Relaxed structures: Fm-3m LiI(100) on Pca21 PtGeSe(010)

2 cells of LiI(100) on 1 of PtGeSe(010), with [010] along [001]; the film is strained by +1.1% and +0.7% in the plane and −0.4% along its normal. The learned potential PET-MAD placed the film on the substrate, for up to three pairs of terminations. DFT then relaxed up to 6 Å on each side of the interface, with the rest of the substrate held and the rest of the film rigid, and the same atoms of each slab alone.

The interface (16 Ge, 14 I, 14 Li, 16 Pt and 16 Se atoms), relaxed in r2SCAN+rVV10:
76
Lattice="6.0099 0 0 0 6.0374 0 0 0 56" pbc="T T F"
Se 0.707 3.715 6.573
Se 3.711 5.343 6.575
Pt 2.983 3.028 7.452
Pt 5.991 6.031 7.45
Ge 2.283 0.704 7.987
Ge 5.288 2.317 7.986
Ge 2.249 3.743 9.631
Ge 5.253 5.313 9.628
Pt 6.002 3.059 10.285
Pt 2.996 5.999 10.285
Se 0.676 0.713 11.029
Se 3.685 2.306 11.031
Se 0.693 3.721 12.707
Se 3.698 5.335 12.707
Pt 0.022 0.053 13.458
Pt 3.027 2.965 13.458
Ge 2.297 0.715 14.159
Ge 5.302 2.304 14.159
Ge 2.297 3.734 15.684
Ge 5.302 5.322 15.684
Pt 0.022 3.072 16.385
Pt 3.027 5.984 16.385
Se 0.693 0.702 17.137
Se 3.698 2.316 17.137
Se 0.693 3.721 18.799
Se 3.698 5.335 18.799
Pt 0.022 0.053 19.551
Pt 3.027 2.965 19.551
Ge 2.297 0.715 20.252
Ge 5.302 2.304 20.252
Ge 2.297 3.734 21.776
Ge 5.302 5.322 21.776
Pt 0.022 3.072 22.477
Pt 3.027 5.984 22.477
Se 0.693 0.702 23.229
Se 3.698 2.316 23.229
Se 0.681 3.724 24.904
Se 3.686 5.332 24.904
Pt 0.002 0.037 25.653
Pt 3.007 2.981 25.653
Ge 2.26 0.73 26.318
Ge 5.265 2.288 26.317
Ge 2.28 3.743 27.904
Ge 5.285 5.312 27.904
Pt 6.006 3.027 28.512
Pt 3.001 6.027 28.512
Se 0.707 0.664 29.285
Se 3.711 2.353 29.285
I 0.583 3.237 31.653
I 3.586 5.815 31.65
Li 0.478 0.071 31.777
Li 3.489 2.947 31.778
Li 0.532 3.081 34.621
Li 3.536 5.993 34.621
I 0.549 0.045 34.661
I 3.554 2.973 34.661
I 0.546 3.018 37.608
Li 3.551 3.018 37.608
Li 0.546 6.036 37.608
I 3.551 6.036 37.608
Li 0.546 3.018 40.582
I 3.551 3.018 40.582
I 0.546 6.036 40.582
Li 3.551 6.036 40.582
I 0.546 3.018 43.555
Li 3.551 3.018 43.555
Li 0.546 6.036 43.555
I 3.551 6.036 43.555
I 3.554 3.018 46.459
I 0.549 6.037 46.459
Li 3.566 0.011 46.584
Li 0.561 3.03 46.584
Li 0.548 0.005 49.247
Li 3.553 3.024 49.247
I 0.549 3.018 49.5
I 3.554 6.037 49.5

The strained slab of Fm-3m LiI(100) alone (14 I and 14 Li atoms), relaxed in r2SCAN+rVV10:
28
Lattice="6.0099 0 0 0 6.0374 0 0 0 32" pbc="T T F"
I 0.548 3.015 7.082
I 3.553 6.034 7.082
Li 3.551 3.018 7.335
Li 0.547 6.037 7.335
Li 3.553 0 9.999
Li 0.548 3.019 9.999
I 3.553 3.016 10.123
I 0.548 6.034 10.123
I 0.546 3.015 13.025
Li 3.551 3.015 13.025
Li 0.546 6.033 13.025
I 3.551 6.033 13.025
Li 0.546 3.015 15.999
I 3.551 3.015 15.999
I 0.546 6.033 15.999
Li 3.551 6.033 15.999
I 0.546 3.015 18.973
Li 3.551 3.015 18.973
Li 0.546 6.033 18.973
I 3.551 6.033 18.973
I 3.554 3.015 21.876
I 0.549 6.034 21.876
Li 3.566 0.008 22.002
Li 0.561 3.027 22.002
Li 0.548 0.003 24.665
Li 3.553 3.021 24.665
I 0.549 3.015 24.918
I 3.553 6.034 24.918
